Relaxed structures: P4/nmm BiOCl(001) on Fm-3m BaTe(100)

8 cells of BiOCl(001) on 5 of BaTe(100), with [1-10] along [01-3]; the film is strained by +0.8% and +0.8% in the plane and −0.8% along its normal. The learned potential PET-MAD placed the film on the substrate, for up to three pairs of terminations. DFT then relaxed up to 6 Å on each side of the interface, with the rest of the substrate held and the rest of the film rigid, and the same atoms of each slab alone.

The interface (30 Ba, 48 Bi, 48 Cl, 48 O and 30 Te atoms), relaxed in r2SCAN+rVV10:
204
Lattice="4.9642 9.9285 0 -9.9285 4.9642 0 0 0 53.76" pbc="T T F"
Te -9.924 4.969 6.612
Te -4.959 4.969 6.612
Te 0.005 4.969 6.612
Te -4.959 9.933 6.612
Te 0.005 9.933 6.612
Ba -2.476 2.485 6.691
Ba -7.44 7.449 6.691
Ba -2.476 7.449 6.691
Ba 2.488 7.449 6.691
Ba -2.476 12.414 6.691
Te -2.478 2.489 10.113
Ba -9.922 4.97 10.092
Ba -4.958 4.97 10.092
Ba 0.006 4.97 10.092
Te -7.443 7.453 10.113
Te -2.478 7.453 10.113
Te 2.486 7.453 10.113
Ba -4.958 9.934 10.092
Ba 0.007 9.934 10.092
Te -2.478 12.417 10.113
Te 0 0 13.614
Ba -2.482 2.482 13.614
Te -4.964 4.964 13.614
Te 0 4.964 13.614
Ba -7.446 7.446 13.614
Ba -2.482 7.446 13.614
Ba 2.482 7.446 13.614
Te -4.964 9.928 13.614
Te 0 9.928 13.614
Ba -2.482 12.411 13.614
Ba 0 0 17.125
Te -2.482 2.482 17.125
Ba -4.964 4.964 17.125
Ba 0 4.964 17.125
Te -7.446 7.446 17.125
Te -2.482 7.446 17.125
Te 2.482 7.446 17.125
Ba -4.964 9.928 17.125
Ba 0 9.928 17.125
Te -2.482 12.411 17.125
Ba -2.484 2.48 20.611
Ba -7.446 7.441 20.649
Ba -2.479 7.447 20.648
Te -4.966 9.927 20.617
Te -4.964 4.968 20.654
Te 0.004 4.96 20.652
Ba 2.476 7.443 20.651
Te -0.007 9.929 20.654
Te 4.961 9.922 20.652
Ba -2.485 12.413 20.651
Te -2.488 2.477 24.038
Ba 0.023 4.943 24.122
Ba -4.95 4.987 24.125
Te -2.457 7.478 24.146
Ba -4.965 9.926 24.077
Ba -0.027 9.942 24.127
Ba 4.943 9.902 24.124
Te -7.415 7.42 24.15
Te 2.456 7.407 24.156
Te -2.521 12.434 24.152
Cl 1.11 3.909 27.372
Cl -7.42 4.994 27.412
Cl -3.85 6.092 27.377
Cl 0.018 7.493 27.412
Cl 3.889 8.876 27.37
Cl -4.946 9.961 27.352
Cl -1.069 11.063 27.375
Cl -2.458 2.527 27.59
Bi 2.465 6.256 28.725
Bi -6.195 7.447 28.728
Bi -2.424 8.713 28.73
Bi -3.688 12.487 28.726
Bi -0.001 1.281 28.801
Bi -4.922 3.763 28.804
Bi -1.222 4.982 28.803
Bi 1.26 9.989 28.801
O -6.822 9.373 29.95
O -5.539 11.844 29.949
O -0.597 3.176 30.048
O -5.585 5.624 29.999
O 0.643 5.645 29.996
O -8.038 6.884 30.011
O -1.862 6.874 30.014
O -4.35 8.089 29.952
O 1.903 8.098 30.01
O -0.6 9.327 29.997
O -3.066 10.561 29.952
O 3.16 10.587 30.047
O 0.641 11.794 30.05
O -1.85 13.048 30.013
O -4.302 14.309 29.994
O -3.115 4.385 30.051
Bi 1.286 3.773 31.246
Bi -7.427 5.003 31.25
Bi -3.713 6.268 31.249
Bi 0.022 7.485 31.249
Bi 3.755 8.702 31.244
Bi -4.944 9.968 31.166
Bi -1.244 11.198 31.248
Bi -2.461 2.52 31.286
Cl 0.021 1.28 32.562
Cl -4.943 3.762 32.562
Cl -1.22 5.003 32.562
Cl 2.503 6.244 32.562
Cl -6.184 7.485 32.562
Cl -2.461 8.726 32.562
Cl 1.262 9.967 32.562
Cl -3.702 12.45 32.562
Cl -2.458 2.525 34.721
Cl 1.265 3.766 34.721
Cl -7.423 5.007 34.721
Cl -3.699 6.248 34.721
Cl 0.024 7.489 34.721
Cl 3.747 8.73 34.721
Cl -4.941 9.971 34.721
Cl -1.217 11.212 34.721
Bi 0.021 1.284 36.04
Bi -4.943 3.766 36.04
Bi -1.22 5.007 36.04
Bi 2.504 6.248 36.04
Bi -6.184 7.489 36.04
Bi -2.461 8.73 36.04
Bi 1.262 9.971 36.04
Bi -3.702 12.453 36.04
O -0.601 3.144 37.286
O -3.082 4.385 37.286
O -5.565 5.626 37.286
O 0.642 5.626 37.286
O -8.046 6.867 37.286
O -1.842 6.867 37.286
O -4.323 8.108 37.286
O 1.881 8.108 37.286
O -6.806 9.349 37.286
O -0.599 9.35 37.286
O -3.083 10.59 37.286
O 3.124 10.591 37.286
O -5.564 11.832 37.286
O 0.64 11.831 37.286
O -1.841 13.073 37.286
O -4.324 14.313 37.286
Bi -2.461 2.524 38.532
Bi 1.262 3.765 38.532
Bi -7.425 5.006 38.532
Bi -3.702 6.247 38.532
Bi 0.021 7.488 38.532
Bi 3.744 8.729 38.532
Bi -4.943 9.97 38.532
Bi -1.22 11.211 38.532
Cl 0.021 1.28 39.853
Cl -4.943 3.762 39.853
Cl -1.22 5.003 39.853
Cl 2.503 6.244 39.853
Cl -6.184 7.485 39.853
Cl -2.461 8.726 39.853
Cl 1.262 9.967 39.853
Cl -3.702 12.45 39.853
Cl -2.458 2.525 42.011
Cl 1.265 3.766 42.011
Cl -7.423 5.007 42.011
Cl -3.699 6.248 42.011
Cl 0.024 7.489 42.011
Cl 3.747 8.73 42.011
Cl -4.941 9.971 42.011
Cl -1.217 11.212 42.011
Bi 0.018 1.291 43.336
Bi -4.946 3.773 43.336
Bi -1.223 5.014 43.336
Bi 2.501 6.255 43.336
Bi -6.187 7.496 43.336
Bi -2.464 8.737 43.336
Bi 1.259 9.978 43.336
Bi -3.705 12.46 43.336
O -0.6 3.149 44.573
O -3.083 4.39 44.573
O -5.564 5.631 44.573
O 0.64 5.631 44.573
O -8.047 6.872 44.573
O -1.841 6.872 44.573
O -4.324 8.113 44.573
O 1.882 8.113 44.573
O -6.805 9.354 44.573
O -0.601 9.354 44.573
O -3.082 10.595 44.573
O 3.122 10.595 44.573
O -5.565 11.836 44.573
O 0.641 11.837 44.573
O -1.842 13.078 44.573
O -4.323 14.319 44.573
Bi -2.465 2.528 45.813
Bi 1.258 3.769 45.813
Bi -7.429 5.01 45.813
Bi -3.706 6.251 45.813
Bi 0.017 7.492 45.813
Bi 3.74 8.733 45.813
Bi -4.947 9.974 45.813
Bi -1.224 11.215 45.813
Cl 0.022 1.285 47.175
Cl -4.943 3.767 47.175
Cl -1.219 5.008 47.175
Cl 2.504 6.249 47.175
Cl -6.184 7.49 47.175
Cl -2.46 8.731 47.175
Cl 1.263 9.972 47.175
Cl -3.701 12.454 47.175

The strained slab of P4/nmm BiOCl(001) alone (48 Bi, 48 Cl and 48 O atoms), relaxed in r2SCAN+rVV10:
144
Lattice="4.9642 9.9285 0 -9.9285 4.9642 0 0 0 33.6" pbc="T T F"
Cl -2.458 2.521 6.912
Cl 1.265 3.762 6.912
Cl -7.422 5.003 6.912
Cl -3.699 6.244 6.912
Cl 0.024 7.485 6.912
Cl 3.747 8.726 6.912
Cl -4.94 9.967 6.912
Cl -1.217 11.208 6.912
Bi 0.02 1.281 8.272
Bi -4.945 3.763 8.272
Bi -1.221 5.004 8.272
Bi 2.502 6.245 8.272
Bi -6.186 7.486 8.272
Bi -2.463 8.727 8.272
Bi 1.261 9.968 8.272
Bi -3.704 12.45 8.272
O -0.6 3.142 9.513
O -3.081 4.383 9.513
O -5.564 5.624 9.513
O 0.642 5.624 9.513
O -8.046 6.865 9.513
O -1.841 6.865 9.513
O -4.322 8.106 9.513
O 1.883 8.107 9.513
O -6.805 9.348 9.513
O -0.599 9.347 9.513
O -3.082 10.589 9.513
O 3.124 10.588 9.513
O -5.563 11.829 9.513
O 0.641 11.83 9.513
O -1.84 13.07 9.513
O -4.323 14.312 9.513
Bi -2.462 2.525 10.75
Bi 1.262 3.766 10.75
Bi -7.426 5.007 10.75
Bi -3.703 6.248 10.75
Bi 0.021 7.489 10.75
Bi 3.744 8.73 10.75
Bi -4.944 9.971 10.75
Bi -1.221 11.212 10.75
Cl 0.025 1.277 12.076
Cl -4.939 3.759 12.076
Cl -1.216 5 12.076
Cl 2.507 6.241 12.076
Cl -6.18 7.482 12.076
Cl -2.457 8.723 12.076
Cl 1.266 9.964 12.076
Cl -3.698 12.447 12.076
Cl -2.454 2.522 14.234
Cl 1.269 3.763 14.234
Cl -7.419 5.004 14.234
Cl -3.695 6.245 14.234
Cl 0.028 7.486 14.234
Cl 3.751 8.727 14.234
Cl -4.936 9.968 14.234
Cl -1.213 11.209 14.234
Bi 0.026 1.281 15.553
Bi -4.939 3.763 15.553
Bi -1.216 5.004 15.553
Bi 2.508 6.245 15.553
Bi -6.18 7.486 15.553
Bi -2.457 8.727 15.553
Bi 1.267 9.968 15.553
Bi -3.698 12.45 15.553
O -0.597 3.141 16.8
O -3.077 4.383 16.799
O -5.561 5.623 16.8
O 0.646 5.623 16.799
O -8.042 6.865 16.799
O -1.838 6.864 16.8
O -4.319 8.106 16.799
O 1.885 8.105 16.8
O -6.802 9.346 16.8
O -0.595 9.347 16.799
O -3.079 10.587 16.8
O 3.128 10.588 16.799
O -5.559 11.829 16.799
O 0.644 11.828 16.8
O -1.836 13.07 16.799
O -4.32 14.31 16.8
Bi -2.457 2.521 18.045
Bi 1.266 3.762 18.045
Bi -7.421 5.003 18.045
Bi -3.698 6.244 18.045
Bi 0.025 7.485 18.045
Bi 3.748 8.726 18.045
Bi -4.939 9.967 18.045
Bi -1.216 11.209 18.045
Cl 0.025 1.277 19.366
Cl -4.939 3.759 19.366
Cl -1.216 5 19.366
Cl 2.507 6.241 19.366
Cl -6.18 7.482 19.366
Cl -2.457 8.723 19.366
Cl 1.266 9.964 19.366
Cl -3.698 12.447 19.366
Cl -2.454 2.522 21.524
Cl 1.269 3.763 21.524
Cl -7.419 5.004 21.524
Cl -3.695 6.245 21.524
Cl 0.028 7.486 21.524
Cl 3.751 8.727 21.524
Cl -4.936 9.968 21.524
Cl -1.213 11.209 21.524
Bi 0.022 1.288 22.849
Bi -4.942 3.77 22.849
Bi -1.219 5.011 22.849
Bi 2.505 6.252 22.849
Bi -6.183 7.493 22.849
Bi -2.46 8.734 22.849
Bi 1.264 9.975 22.849
Bi -3.701 12.457 22.849
O -0.596 3.146 24.086
O -3.079 4.387 24.086
O -5.56 5.628 24.086
O 0.644 5.628 24.086
O -8.043 6.869 24.086
O -1.837 6.869 24.086
O -4.32 8.111 24.086
O 1.886 8.111 24.086
O -6.801 9.352 24.086
O -0.597 9.351 24.086
O -3.078 10.593 24.086
O 3.126 10.593 24.086
O -5.561 11.834 24.086
O 0.645 11.834 24.086
O -1.838 13.075 24.086
O -4.319 14.316 24.086
Bi -2.461 2.525 25.327
Bi 1.262 3.766 25.327
Bi -7.425 5.007 25.327
Bi -3.702 6.248 25.327
Bi 0.021 7.489 25.327
Bi 3.744 8.73 25.327
Bi -4.943 9.971 25.327
Bi -1.22 11.212 25.327
Cl 0.026 1.282 26.688
Cl -4.938 3.764 26.688
Cl -1.215 5.005 26.688
Cl 2.508 6.246 26.688
Cl -6.179 7.487 26.688
Cl -2.456 8.728 26.688
Cl 1.267 9.969 26.688
Cl -3.697 12.451 26.688
